Relaxed surfaces of PaV2Si2C (P4/mmm)

Miller indices refer to the conventional cell with roughly a = 4.0 Å, c = 5.2 Å. A slab's termination, or an adsorbate's site, needn't be the most stable one. Unless it was free, the lattice is the bulk crystal's, which may come from another functional.

A (001) slab (4 C, 4 Pa, 8 Si and 8 V atoms), relaxed in RPBE:
24
Lattice="4.087 0 0 0 8.1739 0 0 0 26.0081" pbc="T T F"
Pa 0 0 8.111
Si 2.043 2 8.718
Si 2.043 6.174 8.718
V 2.043 4.087 10.24
V 0 2.104 10.313
V 0 6.07 10.313
V 2.043 0 10.429
C 0 4.087 10.445
C 0 0 10.47
Si 2.043 2.069 11.834
Si 2.043 6.105 11.834
Pa 0 0 12.978
Pa 0 4.087 13.03
Si 2.043 2.018 14.174
Si 2.043 6.156 14.174
C 0 4.087 15.538
C 0 0 15.563
V 2.043 4.087 15.579
V 0 1.983 15.695
V 0 6.191 15.695
V 2.043 0 15.768
Si 2.043 2.087 17.29
Si 2.043 6.087 17.29
Pa 0 4.087 17.897

A (001) slab with O added as an adsorbate (8 C, 1 O, 8 Pa, 16 Si and 16 V atoms), relaxed in RPBE with the first 30 atoms held:
49
Lattice="8.1739 0 0 0 8.1739 0 0 0 26.0081" pbc="T T F"
Pa 0 0 6.861
Pa 4.087 0 6.861
Si 2.043 2 7.468
Si 6.13 2 7.468
Si 2.043 6.174 7.468
Si 6.13 6.174 7.468
V 2.043 4.087 8.99
V 6.13 4.087 8.99
V 0 2.104 9.063
V 4.087 2.104 9.063
V 0 6.07 9.063
V 4.087 6.07 9.063
C 0 0 9.22
V 2.043 0 9.179
C 4.087 0 9.22
V 6.13 0 9.179
C 0 4.087 9.195
C 4.087 4.087 9.195
Si 2.043 2.069 10.584
Si 6.13 2.069 10.584
Si 2.043 6.105 10.584
Si 6.13 6.105 10.584
Pa 0 0 11.728
Pa 4.087 0 11.728
Pa 0 4.087 11.78
Pa 4.087 4.087 11.78
Si 2.043 2.018 12.924
Si 6.13 2.018 12.924
Si 2.043 6.156 12.924
Si 6.13 6.156 12.924
C 0.007 4.075 14.294
V 2.043 4.092 14.326
C 4.08 4.075 14.294
V 6.13 4.078 14.321
C 0.006 8.172 14.305
C 4.081 8.172 14.305
V 0.009 1.983 14.438
V 4.078 1.983 14.438
V 6.13 0.008 14.495
V 0.002 6.178 14.457
V 4.085 6.178 14.457
V 2.043 8.167 14.539
Si 6.13 6.136 15.903
Si 6.13 2.052 16.017
Si 2.043 2.12 16.057
Si 2.043 6.061 16.071
Pa 4.202 4.105 16.694
Pa 8.059 4.105 16.694
O 6.13 5.223 17.479

A (001) slab with O added as an adsorbate (8 C, 1 O, 8 Pa, 16 Si and 16 V atoms), relaxed in RPBE with the first 30 atoms held:
49
Lattice="8.1739 0 0 0 8.1739 0 0 0 26.0081" pbc="T T F"
Pa 0 0 6.861
Pa 4.087 0 6.861
Si 2.043 2 7.468
Si 6.13 2 7.468
Si 2.043 6.174 7.468
Si 6.13 6.174 7.468
V 2.043 4.087 8.99
V 6.13 4.087 8.99
V 0 2.104 9.063
V 4.087 2.104 9.063
V 0 6.07 9.063
V 4.087 6.07 9.063
C 0 0 9.22
V 2.043 0 9.179
C 4.087 0 9.22
V 6.13 0 9.179
C 0 4.087 9.195
C 4.087 4.087 9.195
Si 2.043 2.069 10.584
Si 6.13 2.069 10.584
Si 2.043 6.105 10.584
Si 6.13 6.105 10.584
Pa 0 0 11.728
Pa 4.087 0 11.728
Pa 0 4.087 11.78
Pa 4.087 4.087 11.78
Si 2.043 2.018 12.924
Si 6.13 2.018 12.924
Si 2.043 6.156 12.924
Si 6.13 6.156 12.924
C 8.156 -0.001 14.292
V 2.044 4.085 14.336
V 6.131 4.086 14.331
C 4.104 8.173 14.292
V 2.043 -0.001 14.423
V 4.119 2.001 14.431
V 8.142 2.002 14.432
C 4.093 4.086 14.368
C 8.169 4.086 14.368
V 4.12 6.171 14.431
V 8.142 6.171 14.431
V 6.13 -0.001 14.56
Si 2.044 1.98 15.837
Si 2.044 6.191 15.837
Si 6.13 2.133 16.072
Si 6.13 6.04 16.072
Pa 0.263 4.089 16.808
Pa 3.828 4.087 16.807
O 2.042 4.085 18.019
